Relaxed structures: MoTeS on BiOI

In the stack, the two sheets are strained by up to about 3% to share a cell.

The stack (Bi22I22Mo18O22S18Te18), relaxed in r2SCAN+rVV10:
120
Lattice="8.8925 0 0 -3.6835 19.6834 0 0 0 27.0561" pbc="T T F"
I 4.446 0 6.998
I 0.878 1.789 6.998
I 6.202 3.579 6.998
I 2.633 5.368 6.998
I -0.935 7.158 6.998
I 4.388 8.947 6.998
I 0.82 10.736 6.998
I 6.144 12.526 6.998
I 2.576 14.315 6.998
I -0.993 16.105 6.998
I 4.331 17.894 6.998
Bi 7.108 0.894 8.859
Bi 3.539 2.684 8.859
Bi -0.029 4.474 8.859
Bi 5.295 6.262 8.859
Bi 1.727 8.052 8.859
Bi -1.842 9.842 8.859
Bi 3.482 11.631 8.859
Bi -0.086 13.42 8.859
Bi 5.237 15.21 8.858
Bi 1.669 16.999 8.859
Bi -1.899 18.789 8.859
O -0.001 0 10.077
O 2.663 0.895 10.078
O 5.324 1.789 10.076
O 7.986 2.685 10.078
O 1.756 3.579 10.076
O 4.416 4.473 10.077
O 7.079 5.369 10.076
O 0.848 6.263 10.078
O 3.51 7.158 10.077
O 6.172 8.053 10.078
O -0.058 8.946 10.077
O 2.604 9.842 10.079
O 5.267 10.736 10.077
O -0.963 11.631 10.078
O 1.698 12.527 10.077
O 4.36 13.421 10.078
O -1.87 14.316 10.076
O 0.791 15.21 10.078
O 3.454 16.105 10.076
O -2.778 16.998 10.078
O -0.115 17.894 10.076
O 2.547 18.788 10.078
Bi 4.444 0.002 11.304
Bi 0.878 1.79 11.305
Bi 6.204 3.577 11.305
Bi 2.635 5.368 11.304
Bi -0.934 7.159 11.303
Bi 4.389 8.947 11.304
Bi 0.819 10.736 11.306
Bi 6.143 12.526 11.306
Bi 2.575 14.316 11.305
Bi -0.994 16.103 11.303
Bi 4.329 17.894 11.303
I 1.676 16.997 13.149
I -1.897 18.793 13.145
I 7.107 0.9 13.154
I 3.539 2.682 13.158
I -0.032 4.468 13.151
I 5.287 6.262 13.15
I 1.722 8.055 13.158
I -1.839 9.843 13.16
I 3.485 11.632 13.159
I -0.087 13.421 13.161
I 5.24 15.207 13.159
S 4.129 0.896 16.691
S 0.959 1.992 16.687
S 6.682 3.087 16.689
S 3.514 4.183 16.696
S 0.348 5.278 16.705
S 6.074 6.367 16.707
S 2.904 7.458 16.699
S -0.269 8.552 16.693
S 5.452 9.646 16.694
S 2.283 10.737 16.695
S -0.883 11.831 16.694
S 4.843 12.928 16.693
S 1.675 14.022 16.691
S -1.496 15.116 16.691
S 4.224 16.211 16.697
S 1.054 17.304 16.708
S -2.112 18.392 16.711
S 3.614 19.483 16.701
Mo 0.308 0.171 18.167
Mo 6.032 1.264 18.163
Mo 2.863 2.358 18.162
Mo -0.306 3.451 18.163
Mo 5.418 4.545 18.166
Mo 2.25 5.639 18.169
Mo -0.918 6.733 18.17
Mo 4.805 7.825 18.168
Mo 1.635 8.918 18.165
Mo -1.535 10.012 18.164
Mo 4.189 11.106 18.164
Mo 1.021 12.199 18.163
Mo -2.147 13.293 18.164
Mo 3.577 14.386 18.164
Mo 0.407 15.479 18.166
Mo -2.762 16.572 18.168
Mo 2.961 17.667 18.17
Mo -0.207 18.761 18.17
Te 4.126 0.9 20.056
Te 0.958 1.993 20.055
Te 6.681 3.086 20.055
Te 3.512 4.179 20.057
Te 0.343 5.272 20.058
Te 6.067 6.366 20.059
Te 2.898 7.46 20.058
Te -0.27 8.554 20.057
Te 5.453 9.647 20.056
Te 2.284 10.741 20.056
Te -0.884 11.834 20.056
Te 4.839 12.927 20.056
Te 1.671 14.021 20.056
Te -1.498 15.114 20.057
Te 4.225 16.207 20.058
Te 1.056 17.301 20.059
Te -2.113 18.395 20.059
Te 3.611 19.489 20.057
